Relaxed surfaces of Hf3ZrN4 (P63/mmc)

Miller indices refer to the conventional cell with roughly a = 3.2 Å, c = 21.1 Å. A slab's termination, or an adsorbate's site, needn't be the most stable one. Unless it was free, the lattice is the bulk crystal's, which may come from another functional.

A (10-10) slab (24 Hf, 32 N and 8 Zr atoms), relaxed in PBEsol:
64
Lattice="3.1758 0 0 0 21.0852 0 0 0 30.5853" pbc="T T F"
Zr 0 15.814 7.827
N 1.588 14.392 8.508
N 1.588 17.236 8.508
Hf 0 13.227 9.51
Hf 0 18.401 9.51
N 1.588 11.855 10.27
N 1.588 19.773 10.27
Zr 1.588 15.814 10.4
Hf 0 10.664 11.287
N 0 14.416 11.258
N 0 17.212 11.258
Hf 0 20.964 11.287
N 1.588 1.288 12.022
N 1.588 9.255 12.022
Hf 1.588 13.167 12.205
Hf 1.588 18.461 12.205
Hf 0 2.488 13.02
Hf 0 8.054 13.02
N 0 11.871 13.04
N 0 19.757 13.04
Zr 0 15.814 13.163
N 1.588 3.806 13.795
N 1.588 6.736 13.795
Hf 1.588 10.595 13.947
Hf 1.588 21.032 13.947
N 1.588 14.448 14.052
N 1.588 17.179 14.052
Zr 0 5.271 14.611
N 0 1.336 14.755
N 0 9.206 14.755
Hf 0 13.157 14.862
Hf 0 18.47 14.862
Hf 1.588 2.615 15.723
Hf 1.588 7.928 15.723
N 1.588 11.879 15.83
N 1.588 19.749 15.83
Zr 1.588 15.814 15.974
N 0 3.906 16.533
N 0 6.637 16.533
Hf 0 0.053 16.638
Hf 0 10.49 16.638
N 0 14.349 16.791
N 0 17.279 16.791
Zr 1.588 5.271 17.422
N 1.588 1.328 17.545
N 1.588 9.214 17.545
Hf 1.588 13.031 17.566
Hf 1.588 18.597 17.566
Hf 0 2.624 18.38
Hf 0 7.918 18.38
N 0 11.831 18.564
N 0 19.797 18.564
Hf 1.588 0.121 19.299
N 1.588 3.873 19.327
N 1.588 6.669 19.327
Hf 1.588 10.421 19.299
Zr 0 5.271 20.185
N 0 1.312 20.315
N 0 9.231 20.315
Hf 1.588 2.684 21.075
Hf 1.588 7.858 21.075
N 0 3.849 22.077
N 0 6.693 22.077
Zr 1.588 5.271 22.759

A (10-11) slab (24 Hf, 32 N and 8 Zr atoms), relaxed in PBEsol with the first 41 atoms held:
64
Lattice="3.1758 0 0 1.5879 21.2638 0 0 0 30.7273" pbc="T T F"
N 1.588 0.483 11.808
Zr 1.588 15.088 11.864
Hf 3.176 9.743 12.091
N 1.588 19.002 12.374
N 3.176 13.577 12.591
N 1.588 8.311 12.829
Hf 3.176 1.639 12.883
N 3.176 16.362 12.954
Hf 1.588 12.211 13.338
Hf 3.176 20.197 13.455
Hf 3.176 6.918 13.572
N 1.588 2.767 13.955
Hf 1.588 17.491 14.026
N 3.176 10.818 14.08
N 1.588 5.552 14.318
N 3.176 0.127 14.535
Zr 3.176 14.732 14.591
Hf 1.588 9.387 14.818
Zr 3.176 4.041 15.046
N 3.176 18.647 15.102
N 1.588 13.221 15.318
Hf 1.588 1.283 15.61
N 3.176 7.955 15.556
N 1.588 16.006 15.682
Hf 3.176 11.855 16.065
Hf 1.588 19.841 16.182
Hf 1.588 6.562 16.299
N 3.176 2.412 16.682
N 1.588 10.462 16.808
Hf 3.176 17.135 16.754
N 3.176 5.196 17.045
Zr 1.588 14.377 17.318
N 3.176 21.035 17.262
Hf 3.176 9.031 17.546
Zr 1.588 3.685 17.773
N 1.588 18.291 17.829
N 3.176 12.866 18.046
Hf 3.176 0.927 18.338
N 1.588 7.6 18.283
Hf 1.588 11.5 18.792
Hf 3.176 19.485 18.909
N 3.176 17.008 7.846
Hf 1.588 18.052 8.627
Zr 3.176 15.429 9.244
N 3.176 19.422 9.671
N 1.588 13.882 9.804
N 1.588 16.706 10.241
Hf 3.176 12.607 10.687
Hf 1.588 20.48 10.837
N 1.588 11.12 11.269
Hf 3.176 17.842 11.339
Hf 3.176 6.24 18.986
N 1.588 2.044 19.423
N 3.176 10.149 19.619
N 1.588 4.865 19.776
N 1.588 20.585 20.058
Hf 1.588 8.64 20.171
Zr 3.176 3.337 20.455
Hf 1.588 0.613 20.985
N 3.176 7.308 21.047
Hf 1.588 5.832 21.645
N 3.176 1.676 22.123
N 3.176 4.531 22.488
Zr 1.588 3.021 22.977

A (10-12) slab (24 Hf, 32 N and 8 Zr atoms), relaxed in PBEsol:
64
Lattice="3.1758 0 0 0 21.7909 0 0 0 30.2588" pbc="T T F"
N 0 16.439 7.88
Hf 1.588 17.39 8.78
Zr 0 14.751 9.114
N 1.588 13.163 9.486
N 0 18.609 9.954
Hf 0 11.821 10.192
N 1.588 15.884 10.251
N 1.588 10.304 10.611
Hf 1.588 19.528 11.198
Hf 0 8.88 11.287
Hf 0 16.858 11.47
N 1.588 7.34 11.641
Zr 1.588 14.117 11.719
N 0 12.538 12.18
N 0 20.673 12.25
Hf 0 5.914 12.307
N 1.588 17.932 12.616
N 1.588 4.417 12.694
Hf 1.588 11.117 12.808
N 0 15.223 12.956
Zr 0 2.889 13.314
N 0 9.628 13.278
Hf 1.588 21.751 13.389
Hf 1.588 8.148 13.84
Hf 0 18.982 13.822
Hf 1.588 16.23 14.154
N 0 6.603 14.291
Zr 0 13.457 14.381
N 0 0.963 14.645
Hf 1.588 5.126 14.88
N 1.588 11.88 14.883
N 1.588 20.111 14.909
N 0 17.222 15.35
N 0 3.662 15.376
Hf 0 10.417 15.379
N 1.588 14.58 15.613
Zr 1.588 2.085 15.878
N 1.588 8.94 15.968
Hf 0 21.103 16.105
Hf 0 7.394 16.419
Hf 1.588 18.352 16.436
Zr 1.588 12.654 16.945
Hf 0 15.582 16.87
N 1.588 5.915 16.981
N 1.588 0.32 17.303
Hf 0 4.426 17.451
N 0 11.126 17.565
N 0 19.401 17.643
Hf 1.588 9.629 17.951
N 1.588 16.66 18.009
N 1.588 3.004 18.079
Zr 0 1.425 18.539
N 0 8.202 18.618
Hf 1.588 20.475 18.789
Hf 1.588 6.662 18.972
Hf 0 17.806 19.061
N 0 5.238 19.647
N 0 21.449 20.007
Hf 1.588 3.722 20.067
N 1.588 18.725 20.304
N 0 2.379 20.773
Zr 1.588 0.791 21.145
Hf 0 19.944 21.478
N 1.588 20.895 22.379

A (10-13) slab (24 Hf, 32 N and 8 Zr atoms), relaxed in PBEsol with the first 27 atoms held:
64
Lattice="3.1758 0 0 1.5879 22.6421 0 0 0 28.0634" pbc="T T F"
Zr 3.176 1.568 11.684
Hf 1.588 9.909 11.994
N 3.176 8.378 12.38
N 3.176 14.03 12.622
N 1.588 16.732 12.696
Hf 1.588 6.811 12.751
N 3.176 19.532 12.807
N 1.588 22.234 12.88
N 3.176 5.244 13.122
Hf 1.588 3.713 13.508
Zr 3.176 12.054 13.818
N 3.176 2.207 13.903
Hf 1.588 14.867 13.935
Hf 3.176 17.631 14.032
Hf 1.588 20.395 14.129
Zr 1.588 0.566 14.245
N 1.588 10.412 14.16
Hf 3.176 8.906 14.556
N 1.588 7.376 14.941
N 1.588 13.027 15.184
Hf 3.176 5.809 15.312
N 3.176 15.73 15.257
N 1.588 18.53 15.368
N 3.176 21.232 15.441
N 1.588 4.242 15.684
Hf 3.176 2.711 16.069
Zr 1.588 11.052 16.379
N 3.176 15.762 7.712
Hf 1.588 16.675 8.608
Zr 3.176 13.986 8.805
N 1.588 12.355 8.985
Hf 3.176 19.525 9.072
Hf 3.176 10.923 9.509
N 1.588 9.34 9.763
N 1.588 15.005 10.049
N 3.176 17.716 10.104
N 1.588 20.503 10.19
Hf 3.176 7.827 10.304
N 1.588 6.245 10.497
Hf 3.176 4.745 11.043
N 1.588 3.206 11.261
Zr 1.588 13.042 11.291
Hf 3.176 15.89 11.346
Hf 1.588 18.6 11.49
Hf 3.176 21.339 11.526
N 3.176 11.397 11.564
N 1.588 1.217 16.51
Hf 3.176 13.903 16.617
Hf 3.176 19.438 16.664
N 3.176 9.412 16.805
Hf 1.588 16.595 16.77
Zr 1.588 22.218 16.796
Hf 1.588 7.88 17.019
N 3.176 6.372 17.558
N 1.588 14.758 17.587
Hf 1.588 4.786 17.759
N 3.176 17.603 17.92
N 1.588 20.269 18.001
N 3.176 3.284 18.306
Hf 1.588 1.711 18.564
N 3.176 0.273 19.097
Hf 1.588 18.624 19.298
Zr 3.176 21.292 19.269
N 3.176 19.452 20.293
